Relaxed structures from a DFT study of S at the Σ9 (221)[1-10] symmetric tilt grain boundary in bcc Mo

They can include metastable forms and reference structures, such as a clean host or a free molecule. Learned potentials proposed many of the starting structures, and made any amorphous part.

A periodic cell (144 Mo and 1 S atoms), relaxed in r2SCAN with the first 21 atoms held:
145
Lattice="6.6838 6.6838 0 -6.6838 6.6838 0 0 0 25.7116" pbc="T T T"
Mo -2.228 5.874 0.525
Mo 2.228 5.874 0.525
Mo 0 12.558 0.525
Mo 0 4.36 0.55
Mo -2.228 11.044 0.55
Mo 2.228 11.044 0.55
Mo -2.228 2.847 0.97
Mo 2.228 2.847 0.97
Mo 0 9.531 0.97
Mo 0 1.44 1.784
Mo -2.228 8.124 1.784
Mo 2.228 8.124 1.784
Mo -2.228 5.255 23.908
Mo 2.228 5.255 23.908
Mo 0 11.939 23.908
Mo -4.456 6.87 24.622
Mo 0 6.87 24.622
Mo 4.456 6.87 24.622
Mo 0 1.664 24.924
Mo -2.228 8.348 24.924
Mo 2.228 8.348 24.924
Mo -4.455 6.602 2.266
Mo 0.001 6.601 2.265
Mo 4.458 6.603 2.266
Mo -2.227 5.033 2.828
Mo 2.229 5.033 2.826
Mo 0 11.717 2.826
Mo -0.002 3.586 3.239
Mo -2.228 10.271 3.237
Mo 2.232 10.271 3.24
Mo -4.458 8.784 3.789
Mo 0.004 8.785 3.789
Mo 4.457 8.787 3.79
Mo -2.228 7.312 4.349
Mo 0 0.628 4.351
Mo 2.229 7.311 4.351
Mo -4.456 5.805 4.856
Mo 0.002 5.806 4.855
Mo 4.457 5.811 4.853
Mo -2.227 4.316 5.373
Mo 2.222 4.31 5.363
Mo 0.006 10.994 5.364
Mo -0.003 2.826 5.9
Mo -2.227 9.508 5.885
Mo 2.233 9.511 5.901
Mo -4.461 8.019 6.416
Mo 0.007 8.02 6.415
Mo 4.455 8.03 6.416
Mo -2.227 6.516 6.942
Mo 2.228 6.533 6.948
Mo 0.002 13.217 6.952
Mo 4.46 5.055 7.439
Mo -4.46 5.042 7.479
Mo 0.008 5.04 7.482
Mo -2.228 3.55 8.004
Mo 2.226 3.552 7.977
Mo 0.005 10.236 7.977
Mo -2.226 8.741 8.442
Mo -0.005 2.069 8.508
Mo 2.231 8.755 8.511
Mo -4.458 7.238 9.047
Mo 0.01 7.243 9.045
Mo 4.454 7.258 9.04
Mo -2.224 5.736 9.551
Mo 2.228 5.781 9.568
Mo 0 12.467 9.575
Mo -2.218 10.998 9.995
Mo 0.01 4.303 10.155
Mo 2.22 10.981 10.156
Mo -2.229 2.818 10.61
Mo 2.167 2.756 10.551
Mo 0.047 9.472 10.578
Mo -2.205 7.944 10.92
Mo -0.001 1.393 11.039
Mo 2.224 8.073 11.04
Mo 4.468 6.569 11.727
Mo -4.491 6.396 11.821
Mo 0.029 6.419 11.806
Mo -2.225 5 12.077
Mo 2.306 4.982 12.074
S -2.503 9.977 12.076
Mo -0.067 11.643 12.069
Mo -0.022 0.826 13.39
Mo -2.228 2.351 13.439
Mo 2.137 2.357 13.443
Mo 2.252 7.511 13.389
Mo -2.222 7.632 13.382
Mo 0.069 9.04 13.413
Mo -0.013 3.889 13.864
Mo 2.24 10.566 13.864
Mo -2.206 10.617 14.223
Mo -2.23 5.329 14.628
Mo 2.188 5.308 14.698
Mo 0.036 11.985 14.684
Mo -4.44 6.812 15.152
Mo -0.017 6.814 15.151
Mo 4.455 6.813 15.181
Mo -0.001 1.672 15.711
Mo -2.227 8.348 15.749
Mo 2.224 8.359 15.71
Mo -2.23 3.126 16.124
Mo 2.209 3.12 16.168
Mo 0.022 9.804 16.17
Mo -4.443 4.602 16.691
Mo -0.016 4.601 16.69
Mo 4.456 4.624 16.775
Mo -2.23 6.062 17.248
Mo 2.216 6.08 17.263
Mo 0.009 12.761 17.26
Mo -4.456 7.572 17.763
Mo -0.002 7.572 17.764
Mo 4.454 7.589 17.761
Mo -0.008 2.376 18.275
Mo -2.229 9.058 18.292
Mo 2.233 9.062 18.274
Mo -2.229 3.865 18.802
Mo 2.213 3.857 18.815
Mo 0.012 10.54 18.814
Mo -4.457 5.338 19.322
Mo -0.003 5.337 19.323
Mo 4.454 5.343 19.331
Mo -0.002 0.147 19.857
Mo -2.228 6.828 19.858
Mo 2.226 6.832 19.858
Mo -4.459 8.307 20.379
Mo 0.002 8.308 20.378
Mo 4.455 8.31 20.381
Mo -0.006 3.115 20.893
Mo -2.229 9.801 20.893
Mo 2.232 9.8 20.893
Mo -2.23 4.589 21.404
Mo 2.226 4.588 21.407
Mo 0 11.273 21.407
Mo -4.457 6.086 21.953
Mo -0.001 6.085 21.952
Mo 4.455 6.087 21.953
Mo -0.001 0.876 22.461
Mo -2.229 7.559 22.46
Mo 2.226 7.559 22.461
Mo -2.228 2.355 23.029
Mo 2.227 2.354 23.025
Mo 0 9.039 23.024
Mo -0.002 3.835 23.506
Mo -2.229 10.517 23.508
Mo 2.227 10.518 23.507

A periodic cell (143 Mo and 1 S atoms), relaxed in r2SCAN with the first 21 atoms held:
144
Lattice="6.6838 6.6838 0 -6.6838 6.6838 0 0 0 25.7116" pbc="T T T"
Mo -2.228 5.874 0.525
Mo 2.228 5.874 0.525
Mo 0 12.558 0.525
Mo 0 4.36 0.55
Mo -2.228 11.044 0.55
Mo 2.228 11.044 0.55
Mo -2.228 2.847 0.97
Mo 2.228 2.847 0.97
Mo 0 9.531 0.97
Mo 0 1.44 1.784
Mo -2.228 8.124 1.784
Mo 2.228 8.124 1.784
Mo -2.228 5.255 23.908
Mo 2.228 5.255 23.908
Mo 0 11.939 23.908
Mo -4.456 6.87 24.622
Mo 0 6.87 24.622
Mo 4.456 6.87 24.622
Mo 0 1.664 24.924
Mo -2.228 8.348 24.924
Mo 2.228 8.348 24.924
Mo -4.457 6.597 2.288
Mo -0.002 6.595 2.281
Mo 4.454 6.594 2.281
Mo -2.235 5.025 2.841
Mo 2.222 5.023 2.84
Mo -0.004 11.707 2.84
Mo -0.008 3.576 3.262
Mo -2.232 10.259 3.26
Mo 2.222 10.259 3.259
Mo -4.461 8.77 3.814
Mo -0.006 8.767 3.816
Mo 4.452 8.769 3.814
Mo -0.013 0.611 4.378
Mo -2.23 7.293 4.38
Mo 2.221 7.291 4.375
Mo -4.464 5.789 4.89
Mo -0.008 5.783 4.891
Mo 4.447 5.785 4.888
Mo -2.238 4.291 5.402
Mo 2.217 4.287 5.399
Mo -0.01 10.98 5.398
Mo -0.007 2.802 5.935
Mo -2.241 9.485 5.936
Mo 2.221 9.489 5.916
Mo -4.47 7.992 6.454
Mo -0.004 8.002 6.457
Mo 4.438 7.999 6.454
Mo -2.23 6.493 7
Mo 2.215 6.49 6.988
Mo -0.021 13.182 6.997
Mo -4.47 5.009 7.518
Mo -0.013 5.01 7.521
Mo 4.445 5.011 7.515
Mo 2.214 3.517 8.039
Mo -0.014 10.195 8.035
Mo -2.245 3.501 8.05
Mo -0.03 2.04 8.536
Mo -2.238 8.723 8.535
Mo 2.219 8.742 8.513
Mo -4.472 7.213 9.105
Mo -0.031 7.171 9.107
Mo 4.463 7.179 9.111
Mo -2.245 5.732 9.619
Mo 2.236 5.741 9.628
Mo -0.022 12.425 9.62
Mo -0.059 4.214 10.2
Mo -2.215 10.924 10.201
Mo 2.224 11.006 10.184
Mo 2.204 2.727 10.602
Mo -2.364 2.687 10.711
S 1.972 7.891 10.712
Mo 0.038 9.414 10.653
Mo -0.064 1.362 11.016
Mo -2.222 8.045 11.026
Mo -4.456 6.419 11.884
Mo 0.029 6.37 11.913
Mo 2.229 4.795 12.066
Mo -2.228 4.936 12.094
Mo 4.476 6.266 12.119
Mo 0.02 11.583 12.086
Mo 2.297 7.685 13.016
Mo 0.019 0.88 13.348
Mo 2.254 2.397 13.441
Mo -2.202 7.539 13.359
Mo -2.179 2.435 13.488
Mo -0.004 9.096 13.492
Mo 0.017 3.913 13.869
Mo -2.218 10.582 13.878
Mo 2.246 10.607 13.875
Mo 2.246 5.422 14.525
Mo -2.212 5.344 14.643
Mo 0.011 12.039 14.628
Mo -4.438 6.835 15.136
Mo 0.052 6.849 15.083
Mo 4.446 6.853 15.098
Mo 2.246 8.379 15.583
Mo 0.024 1.696 15.69
Mo -2.222 8.374 15.693
Mo -2.218 3.147 16.106
Mo 2.243 3.158 16.09
Mo 0.017 9.83 16.096
Mo 0.031 4.637 16.642
Mo 4.454 4.635 16.64
Mo -4.446 4.622 16.656
Mo -2.206 6.097 17.215
Mo 2.24 6.107 17.173
Mo 0.002 12.781 17.212
Mo -4.445 7.591 17.734
Mo 0.024 7.598 17.71
Mo 4.457 7.598 17.714
Mo 0.012 2.4 18.24
Mo -2.218 9.084 18.241
Mo 2.237 9.072 18.222
Mo -2.216 3.878 18.767
Mo 2.24 3.883 18.766
Mo 0.007 10.561 18.765
Mo -4.448 5.354 19.287
Mo 0.015 5.358 19.283
Mo 4.458 5.36 19.282
Mo 0.004 0.16 19.824
Mo -2.216 6.845 19.824
Mo 2.235 6.844 19.818
Mo 0.009 8.319 20.344
Mo 4.462 8.32 20.344
Mo -4.448 8.321 20.352
Mo 0.007 3.128 20.865
Mo -2.222 9.811 20.865
Mo 2.234 9.81 20.861
Mo -2.221 4.598 21.381
Mo 2.233 4.6 21.38
Mo 0.004 11.281 21.38
Mo -4.452 6.09 21.93
Mo 0.005 6.092 21.93
Mo 4.459 6.092 21.93
Mo 0.003 0.88 22.445
Mo -2.223 7.564 22.445
Mo 2.232 7.566 22.442
Mo -2.225 2.357 23.006
Mo 2.231 2.357 23.005
Mo 0.003 9.042 23.005
Mo 0.002 3.838 23.49
Mo -2.226 10.522 23.49
Mo 2.23 10.521 23.489

A periodic cell (143 Mo and 1 S atoms), relaxed in r2SCAN with the first 21 atoms held:
144
Lattice="6.6838 6.6838 0 -6.6838 6.6838 0 0 0 25.7116" pbc="T T T"
Mo -2.228 5.874 0.525
Mo 2.228 5.874 0.525
Mo 0 12.558 0.525
Mo 0 4.36 0.55
Mo -2.228 11.044 0.55
Mo 2.228 11.044 0.55
Mo -2.228 2.847 0.97
Mo 2.228 2.847 0.97
Mo 0 9.531 0.97
Mo 0 1.44 1.784
Mo -2.228 8.124 1.784
Mo 2.228 8.124 1.784
Mo -2.228 5.255 23.908
Mo 2.228 5.255 23.908
Mo 0 11.939 23.908
Mo -4.456 6.87 24.622
Mo 0 6.87 24.622
Mo 4.456 6.87 24.622
Mo 0 1.664 24.924
Mo -2.228 8.348 24.924
Mo 2.228 8.348 24.924
Mo -4.453 6.612 2.285
Mo 0.002 6.612 2.284
Mo 4.457 6.612 2.286
Mo -2.225 5.049 2.845
Mo 2.23 5.049 2.843
Mo 0.004 11.732 2.843
Mo 0.002 3.6 3.257
Mo -2.224 10.283 3.256
Mo 2.231 10.283 3.256
Mo -4.453 8.801 3.812
Mo 0.003 8.803 3.815
Mo 4.459 8.801 3.816
Mo 0.004 0.648 4.375
Mo -2.223 7.332 4.376
Mo 2.23 7.336 4.378
Mo -4.451 5.831 4.889
Mo 0.005 5.831 4.888
Mo 4.459 5.83 4.885
Mo -2.226 4.339 5.403
Mo 2.232 4.341 5.4
Mo 0.007 11.022 5.402
Mo 0.004 2.856 5.928
Mo -2.222 9.54 5.931
Mo 2.234 9.536 5.936
Mo -4.451 8.056 6.452
Mo 0.007 8.056 6.457
Mo 4.46 8.057 6.453
Mo -2.213 6.566 6.993
Mo 2.233 6.565 6.996
Mo -0.001 13.246 6.989
Mo -4.447 5.083 7.519
Mo 0.009 5.084 7.513
Mo 4.463 5.083 7.512
Mo -2.223 3.588 8.035
Mo 2.233 3.589 8.027
Mo 0.011 10.266 8.037
Mo 0.006 2.115 8.545
Mo -2.216 8.798 8.545
Mo 2.234 8.801 8.566
Mo -4.447 7.29 9.087
Mo 0.028 7.303 9.115
Mo 4.442 7.306 9.104
Mo -2.213 5.819 9.607
Mo 2.236 5.842 9.608
Mo 0.011 12.5 9.598
Mo 0.022 4.348 10.176
Mo -2.23 11.02 10.153
Mo 2.237 11.013 10.176
Mo -2.238 2.846 10.659
Mo 2.24 2.869 10.651
Mo 0.029 9.525 10.686
Mo 0.02 1.453 11.049
Mo -2.22 8.119 11.05
Mo 2.206 8.067 11.232
Mo 4.52 6.507 11.737
Mo -4.449 6.5 11.772
Mo 0.004 6.494 11.819
Mo -2.21 5.035 12.075
Mo 2.233 5.053 12.088
Mo -0.005 11.727 12.074
Mo 0.008 0.828 13.374
Mo -2.256 2.369 13.416
Mo 2.219 2.353 13.41
S 2.727 7.224 13.371
Mo -2.248 7.513 13.377
Mo -0.032 9.031 13.418
Mo -0.049 3.851 13.797
Mo -2.185 10.502 13.816
Mo 2.187 10.572 13.818
Mo -2.256 5.255 14.64
Mo 0.001 11.937 14.646
Mo 2.158 5.269 14.65
Mo -4.474 6.746 15.129
Mo 4.485 6.724 15.129
Mo -0.033 6.762 15.107
Mo 2.2 8.291 15.521
Mo -0.004 1.637 15.691
Mo -2.251 8.312 15.696
Mo -2.252 3.066 16.085
Mo 2.212 3.072 16.106
Mo 0.002 9.751 16.084
Mo -4.465 4.534 16.65
Mo 4.434 4.549 16.647
Mo -0.022 4.554 16.655
Mo -2.235 6.028 17.213
Mo 2.215 6.038 17.206
Mo -0.015 12.711 17.218
Mo -4.467 7.518 17.728
Mo 0.004 7.533 17.701
Mo 4.428 7.531 17.698
Mo -0.012 2.339 18.235
Mo -2.238 9.025 18.239
Mo 2.215 9.012 18.214
Mo -2.241 3.816 18.765
Mo 2.216 3.821 18.767
Mo -0.009 10.499 18.76
Mo -4.465 5.298 19.286
Mo -0.008 5.306 19.288
Mo 4.444 5.307 19.286
Mo -0.017 0.111 19.823
Mo -2.228 6.796 19.821
Mo 2.22 6.796 19.816
Mo -4.463 8.278 20.348
Mo -0.004 8.279 20.342
Mo 4.447 8.281 20.342
Mo -0.007 3.091 20.864
Mo -2.234 9.774 20.863
Mo 2.22 9.772 20.861
Mo -2.235 4.566 21.382
Mo 2.221 4.567 21.382
Mo -0.004 11.249 21.381
Mo -4.461 6.066 21.926
Mo -0.004 6.065 21.93
Mo 4.449 6.064 21.931
Mo -0.006 0.859 22.444
Mo -2.232 7.543 22.443
Mo 2.223 7.545 22.44
Mo -2.232 2.339 23.004
Mo 2.224 2.34 23.007
Mo -0.004 9.024 23.005
Mo -0.005 3.827 23.491
Mo -2.231 10.511 23.49
Mo 2.224 10.509 23.488

A periodic cell (144 Mo and 1 S atoms), relaxed in r2SCAN with the first 21 atoms held:
145
Lattice="6.6838 6.6838 0 -6.6838 6.6838 0 0 0 25.7116" pbc="T T T"
Mo -2.228 5.874 0.525
Mo 2.228 5.874 0.525
Mo 0 12.558 0.525
Mo 0 4.36 0.55
Mo -2.228 11.044 0.55
Mo 2.228 11.044 0.55
Mo -2.228 2.847 0.97
Mo 2.228 2.847 0.97
Mo 0 9.531 0.97
Mo 0 1.44 1.784
Mo -2.228 8.124 1.784
Mo 2.228 8.124 1.784
Mo -2.228 5.255 23.908
Mo 2.228 5.255 23.908
Mo 0 11.939 23.908
Mo -4.456 6.87 24.622
Mo 0 6.87 24.622
Mo 4.456 6.87 24.622
Mo 0 1.664 24.924
Mo -2.228 8.348 24.924
Mo 2.228 8.348 24.924
Mo -4.455 6.622 2.266
Mo -0.001 6.621 2.266
Mo 4.456 6.618 2.266
Mo -2.228 5.059 2.831
Mo 2.226 5.057 2.829
Mo 0.001 11.741 2.829
Mo 0 3.613 3.237
Mo -2.227 10.295 3.235
Mo 2.228 10.297 3.237
Mo -4.455 8.819 3.791
Mo 0 8.819 3.791
Mo 4.456 8.822 3.786
Mo 0.003 0.667 4.348
Mo 2.224 7.352 4.347
Mo -2.228 7.352 4.352
Mo 4.456 5.851 4.85
Mo -4.452 5.851 4.857
Mo -0.005 5.851 4.857
Mo -2.228 4.368 5.372
Mo 2.226 4.361 5.372
Mo 0.001 11.044 5.372
Mo 0.001 2.884 5.897
Mo -2.228 9.562 5.9
Mo 2.227 9.569 5.897
Mo -4.452 8.083 6.419
Mo -0.005 8.083 6.419
Mo 4.455 8.09 6.395
Mo 2.215 6.593 6.935
Mo 0.012 13.277 6.935
Mo -2.229 6.603 6.957
Mo -4.453 5.119 7.478
Mo -0.003 5.12 7.479
Mo 4.456 5.106 7.461
Mo -2.228 3.65 7.986
Mo 2.223 3.62 7.984
Mo 0.004 10.304 7.984
Mo 0.01 2.163 8.5
Mo -2.228 8.821 8.52
Mo 2.216 8.846 8.5
Mo 4.456 7.39 8.917
Mo -4.457 7.333 9.059
Mo 0.001 7.332 9.06
Mo 2.227 5.864 9.543
Mo 0 12.547 9.543
Mo -2.229 5.871 9.581
Mo -2.228 11.052 10.03
Mo 0.022 4.393 10.14
Mo 2.204 11.078 10.139
Mo -2.23 2.946 10.588
Mo 2.24 2.887 10.634
Mo -0.015 9.57 10.635
Mo 0.016 1.501 11.03
Mo 2.213 8.185 11.029
Mo -2.228 8.149 11.065
Mo 4.456 6.77 11.38
Mo -4.495 6.508 11.735
Mo 0.041 6.506 11.737
Mo 2.268 5.032 12.047
Mo -0.042 11.718 12.048
Mo -2.23 5.061 12.07
S 4.454 5.66 13.332
Mo -0.099 0.746 13.372
Mo 2.134 2.209 13.399
Mo -2.228 2.364 13.392
Mo -2.227 7.368 13.39
Mo 2.327 7.429 13.371
Mo 0.092 8.894 13.399
Mo -0.014 3.792 13.845
Mo -2.229 10.124 13.906
Mo 2.238 10.474 13.85
Mo -2.228 5.157 14.697
Mo 2.206 5.165 14.706
Mo 0.023 11.847 14.705
Mo -4.476 6.699 15.136
Mo 0.02 6.7 15.137
Mo 4.456 6.82 15.335
Mo -0.002 1.605 15.707
Mo -2.228 8.202 15.743
Mo 2.228 8.289 15.706
Mo 2.233 3.011 16.135
Mo -0.007 9.694 16.136
Mo -2.228 3.047 16.159
Mo -4.463 4.52 16.689
Mo 0.007 4.521 16.689
Mo 4.456 4.489 16.724
Mo -2.229 5.992 17.253
Mo 2.229 5.995 17.262
Mo -0.003 12.679 17.263
Mo -4.47 7.488 17.757
Mo 0.014 7.488 17.758
Mo 4.455 7.524 17.831
Mo 0.005 2.317 18.276
Mo -2.229 8.979 18.28
Mo 2.221 9.001 18.277
Mo -2.228 3.805 18.805
Mo 2.226 3.79 18.8
Mo 0 10.474 18.8
Mo -4.456 5.283 19.322
Mo -0.001 5.282 19.322
Mo 4.455 5.276 19.329
Mo 0.004 0.088 19.865
Mo -2.228 6.78 19.855
Mo 2.223 6.772 19.865
Mo -4.456 8.259 20.376
Mo 0 8.259 20.376
Mo 4.456 8.262 20.384
Mo 0 3.075 20.891
Mo -2.228 9.758 20.89
Mo 2.226 9.759 20.891
Mo -2.229 4.552 21.408
Mo 2.227 4.55 21.406
Mo 0 11.234 21.405
Mo -4.454 6.056 21.953
Mo -0.003 6.055 21.952
Mo 4.456 6.056 21.955
Mo 0.001 0.852 22.46
Mo -2.229 7.536 22.458
Mo 2.225 7.536 22.46
Mo -2.229 2.338 23.029
Mo 2.228 2.336 23.028
Mo -0.002 9.019 23.028
Mo 0 3.822 23.507
Mo -2.229 10.504 23.507
Mo 2.226 10.506 23.508

A periodic cell (144 Mo and 1 S atoms), relaxed in r2SCAN with the first 21 atoms held:
145
Lattice="6.6838 6.6838 0 -6.6838 6.6838 0 0 0 25.7116" pbc="T T T"
Mo -2.228 5.874 0.525
Mo 2.228 5.874 0.525
Mo 0 12.558 0.525
Mo 0 4.36 0.55
Mo -2.228 11.044 0.55
Mo 2.228 11.044 0.55
Mo -2.228 2.847 0.97
Mo 2.228 2.847 0.97
Mo 0 9.531 0.97
Mo 0 1.44 1.784
Mo -2.228 8.124 1.784
Mo 2.228 8.124 1.784
Mo -2.228 5.255 23.908
Mo 2.228 5.255 23.908
Mo 0 11.939 23.908
Mo -4.456 6.87 24.622
Mo 0 6.87 24.622
Mo 4.456 6.87 24.622
Mo 0 1.664 24.924
Mo -2.228 8.348 24.924
Mo 2.228 8.348 24.924
Mo -4.454 6.604 2.267
Mo 0.003 6.606 2.27
Mo 4.463 6.607 2.268
Mo -2.221 5.035 2.827
Mo 2.239 5.035 2.827
Mo 0.009 11.721 2.829
Mo 0.008 3.588 3.237
Mo -2.218 10.275 3.241
Mo 2.233 10.273 3.242
Mo -4.451 8.788 3.791
Mo 0.008 8.79 3.785
Mo 4.467 8.788 3.795
Mo 0.01 0.631 4.363
Mo -2.229 7.314 4.354
Mo 2.25 7.316 4.354
Mo 0.014 5.808 4.845
Mo -4.449 5.809 4.862
Mo 4.476 5.809 4.862
Mo -2.222 4.309 5.367
Mo 2.248 4.313 5.362
Mo 0.012 11.007 5.372
Mo 0.011 2.816 5.912
Mo -2.208 9.516 5.894
Mo 2.238 9.515 5.896
Mo -4.45 8.024 6.437
Mo 0.018 8.031 6.397
Mo 4.479 8.024 6.436
Mo -2.223 6.532 6.939
Mo 2.266 6.539 6.947
Mo 0.018 13.216 6.981
Mo 0.018 5.063 7.414
Mo -4.449 5.03 7.486
Mo 4.482 5.045 7.487
Mo -2.217 3.539 7.98
Mo 2.261 3.556 7.96
Mo 0.012 10.243 7.983
Mo 2.229 8.747 8.49
Mo -2.188 8.754 8.483
Mo 0.001 2.075 8.572
Mo -4.386 7.217 9.03
Mo 0.018 7.28 9.014
Mo 4.461 7.242 9.081
Mo -2.248 5.787 9.572
Mo 2.286 5.797 9.574
Mo 0.004 12.443 9.631
Mo 0.009 4.46 9.869
Mo 2.266 10.928 10.142
Mo -2.198 11 10.153
Mo 2.346 2.785 10.505
Mo 0.019 9.415 10.546
Mo -2.315 2.732 10.571
S 0.692 1.005 10.868
Mo 2.228 8.033 11.027
Mo -2.183 8.065 11.003
Mo -0.001 6.435 11.786
Mo 0.004 3.091 11.879
Mo -2.144 4.904 12.076
Mo 2.143 4.886 12.076
Mo -0.031 11.384 12.11
Mo 4.394 6.173 12.236
Mo -4.484 6.165 12.324
Mo -0.069 0.836 13.171
Mo -2.265 7.511 13.362
Mo 2.195 7.523 13.381
Mo -0.036 9.033 13.443
Mo -2.322 2.368 13.522
Mo 2.268 2.376 13.565
Mo -2.275 10.555 13.935
Mo 2.232 10.561 13.911
Mo -0.027 3.935 14.202
Mo -0.035 12.018 14.605
Mo -2.283 5.318 14.679
Mo 2.232 5.327 14.68
Mo -4.519 6.812 15.143
Mo -0.032 6.814 15.178
Mo 4.455 6.816 15.156
Mo -0.029 1.645 15.673
Mo -2.234 8.334 15.72
Mo 2.188 8.343 15.726
Mo -0.022 9.811 16.121
Mo -2.264 3.109 16.172
Mo 2.22 3.108 16.172
Mo -4.49 4.598 16.692
Mo -0.021 4.611 16.74
Mo 4.443 4.595 16.693
Mo -0.021 12.755 17.233
Mo -2.267 6.075 17.255
Mo 2.221 6.076 17.259
Mo -4.484 7.568 17.757
Mo -0.02 7.572 17.774
Mo 4.447 7.569 17.759
Mo -0.017 2.367 18.284
Mo -2.235 9.057 18.278
Mo 2.2 9.056 18.279
Mo -2.251 3.853 18.809
Mo 2.219 3.852 18.81
Mo -0.017 10.545 18.803
Mo -4.475 5.333 19.323
Mo -0.016 5.339 19.321
Mo 4.443 5.335 19.323
Mo -0.013 0.139 19.854
Mo -2.245 6.826 19.857
Mo 2.218 6.826 19.857
Mo -4.466 8.302 20.375
Mo -0.012 8.304 20.384
Mo 4.441 8.303 20.376
Mo -0.012 3.11 20.892
Mo -2.235 9.797 20.892
Mo 2.214 9.797 20.891
Mo -2.236 4.584 21.404
Mo 2.216 4.583 21.404
Mo -0.01 11.269 21.403
Mo -4.464 6.083 21.952
Mo -0.007 6.081 21.953
Mo 4.449 6.08 21.952
Mo -0.007 0.874 22.458
Mo -2.236 7.556 22.46
Mo 2.222 7.555 22.46
Mo -2.234 2.352 23.024
Mo 2.224 2.354 23.024
Mo -0.005 9.037 23.027
Mo -0.004 3.832 23.507
Mo -2.233 10.517 23.506
Mo 2.224 10.517 23.504

A periodic cell (144 Mo and 1 S atoms), relaxed in r2SCAN with the first 21 atoms held:
145
Lattice="6.6838 6.6838 0 -6.6838 6.6838 0 0 0 25.7116" pbc="T T T"
Mo -2.228 5.874 0.525
Mo 2.228 5.874 0.525
Mo 0 12.558 0.525
Mo 0 4.36 0.55
Mo -2.228 11.044 0.55
Mo 2.228 11.044 0.55
Mo -2.228 2.847 0.97
Mo 2.228 2.847 0.97
Mo 0 9.531 0.97
Mo 0 1.44 1.784
Mo -2.228 8.124 1.784
Mo 2.228 8.124 1.784
Mo -2.228 5.255 23.908
Mo 2.228 5.255 23.908
Mo 0 11.939 23.908
Mo -4.456 6.87 24.622
Mo 0 6.87 24.622
Mo 4.456 6.87 24.622
Mo 0 1.664 24.924
Mo -2.228 8.348 24.924
Mo 2.228 8.348 24.924
Mo -4.46 6.622 2.264
Mo -0.003 6.621 2.264
Mo 4.452 6.621 2.266
Mo -2.234 5.06 2.831
Mo 2.219 5.059 2.831
Mo -0.007 11.743 2.83
Mo -0.007 3.612 3.233
Mo -2.234 10.298 3.235
Mo 2.22 10.298 3.235
Mo -4.461 8.82 3.79
Mo -0.007 8.821 3.785
Mo 4.446 8.82 3.79
Mo -0.01 0.669 4.348
Mo -2.24 7.354 4.347
Mo 2.22 7.354 4.348
Mo -4.466 5.852 4.853
Mo -0.012 5.857 4.853
Mo 4.445 5.852 4.853
Mo -2.243 4.363 5.364
Mo 2.217 4.362 5.365
Mo -0.013 11.05 5.37
Mo -0.014 2.884 5.888
Mo -2.235 9.568 5.896
Mo 2.207 9.569 5.896
Mo -4.471 8.086 6.415
Mo -0.016 8.088 6.41
Mo 4.44 8.085 6.415
Mo -2.247 6.603 6.941
Mo 2.214 6.604 6.941
Mo -0.017 13.282 6.94
Mo -4.468 5.114 7.469
Mo -0.015 5.122 7.457
Mo 4.433 5.113 7.469
Mo -2.254 3.627 7.972
Mo 2.215 3.628 7.973
Mo -0.02 10.322 7.99
Mo -0.021 2.151 8.498
Mo -2.239 8.836 8.506
Mo 2.195 8.834 8.502
Mo -4.484 7.35 9.037
Mo 4.443 7.346 9.035
Mo -0.024 7.361 9.036
Mo -2.256 5.87 9.549
Mo 2.21 5.87 9.548
Mo -0.023 12.529 9.548
Mo -0.032 4.417 10.004
Mo -2.251 11.069 10.109
Mo 2.195 11.068 10.106
Mo -2.29 2.894 10.584
Mo 2.226 2.9 10.595
Mo -0.025 9.595 10.634
Mo -0.024 1.452 11.035
Mo 2.221 8.171 11.042
Mo -2.269 8.178 11.056
Mo -4.485 6.574 11.684
Mo -0.024 6.609 11.668
Mo 4.44 6.558 11.686
Mo 2.22 5.105 12.032
Mo -2.3 5.105 12.055
Mo -0.025 11.772 12.055
Mo -0.079 3.687 12.496
Mo -0.003 0.721 13.403
Mo 2.241 2.263 13.406
Mo -2.202 7.428 13.382
Mo 2.181 7.441 13.381
Mo 4.414 8.906 13.367
Mo 0.003 8.995 13.383
Mo -2.213 10.464 13.829
Mo 2.26 10.476 13.815
S 0.334 3.667 14.723
Mo -2.12 5.118 14.681
Mo 2.244 5.188 14.701
Mo 0.025 11.848 14.66
Mo -4.385 6.664 15.106
Mo 4.452 6.695 15.122
Mo 0.01 6.792 15.163
Mo -2.189 8.265 15.714
Mo 2.237 8.264 15.716
Mo 0.009 1.549 15.753
Mo 0.019 9.725 16.131
Mo -2.27 3.001 16.169
Mo 2.328 2.983 16.192
Mo -4.43 4.516 16.666
Mo 4.488 4.522 16.681
Mo 0.018 4.556 16.82
Mo -2.217 5.99 17.245
Mo 0.023 12.665 17.235
Mo 2.261 6.001 17.265
Mo -4.431 7.481 17.754
Mo 0.021 7.5 17.773
Mo 4.472 7.488 17.761
Mo 0.018 2.29 18.31
Mo -2.202 8.986 18.273
Mo 2.241 8.992 18.272
Mo -2.217 3.793 18.814
Mo 2.25 3.794 18.814
Mo 0.022 10.476 18.794
Mo -4.444 5.278 19.315
Mo 4.477 5.277 19.316
Mo 0.011 5.293 19.363
Mo 0.015 0.083 19.856
Mo -2.218 6.776 19.857
Mo 2.245 6.779 19.862
Mo -4.438 8.257 20.375
Mo 0.014 8.265 20.382
Mo 4.466 8.257 20.378
Mo 0.01 3.069 20.899
Mo -2.215 9.757 20.889
Mo 2.238 9.758 20.89
Mo -2.223 4.548 21.413
Mo 2.242 4.548 21.414
Mo 0.01 11.236 21.406
Mo -4.45 6.054 21.95
Mo 0.006 6.056 21.958
Mo 4.464 6.055 21.951
Mo 0.007 0.85 22.458
Mo -2.221 7.535 22.458
Mo 2.234 7.535 22.459
Mo -2.224 2.336 23.029
Mo 2.233 2.334 23.028
Mo 0.004 9.022 23.027
Mo 0.004 3.82 23.511
Mo -2.223 10.505 23.508
Mo 2.23 10.505 23.507
